Relaxed surfaces of Ca3AuN (Pnma)

Miller indices refer to the conventional cell with roughly a = 6.8 Å, b = 9.6 Å, c = 6.8 Å. A slab's termination, or an adsorbate's site, needn't be the most stable one. Unless it was free, the lattice is the bulk crystal's, which may come from another functional.

A (010) slab (8 Au, 24 Ca and 8 N atoms), relaxed in r2SCAN with the first 20 atoms held:
40
Lattice="6.7921 0 0 0 6.7974 0 0 0 32.0006" pbc="T T F"
Ca 4.99 1.596 12.316
Ca 1.594 1.803 12.316
N 0 0 12.475
N 3.396 3.399 12.475
Ca 5.198 4.994 12.635
Ca 1.802 5.202 12.635
Ca 6.781 0.222 14.878
Ca 3.385 3.177 14.878
Au 0.051 3.41 14.878
Au 3.447 6.786 14.878
Ca 5.198 4.994 17.122
Ca 1.802 5.202 17.122
N 0 0 17.281
N 3.396 3.399 17.281
Ca 4.99 1.596 17.441
Ca 1.594 1.803 17.441
Au 3.345 0.012 19.685
Au 6.741 3.387 19.685
Ca 3.407 3.621 19.685
Ca 0.011 6.575 19.685
Ca 1.69 5.098 7.493
Ca 5.086 5.098 7.493
Ca 1.688 1.702 7.73
Ca 5.084 1.697 7.73
N 3.387 3.425 7.757
N 6.783 6.771 7.757
Au 3.369 0.023 10.004
Au 6.765 3.376 10.004
Ca 3.399 3.603 10.065
Ca 0.003 6.593 10.065
Ca 1.674 1.714 21.938
Ca 5.07 1.685 21.938
N 3.385 3.407 22.155
Ca 1.699 5.109 22.161
Ca 5.095 5.087 22.161
N 6.781 6.789 22.155
Au 3.388 0.059 24.13
Au 6.784 3.34 24.13
Ca 6.781 0.131 24.439
Ca 3.385 3.268 24.439
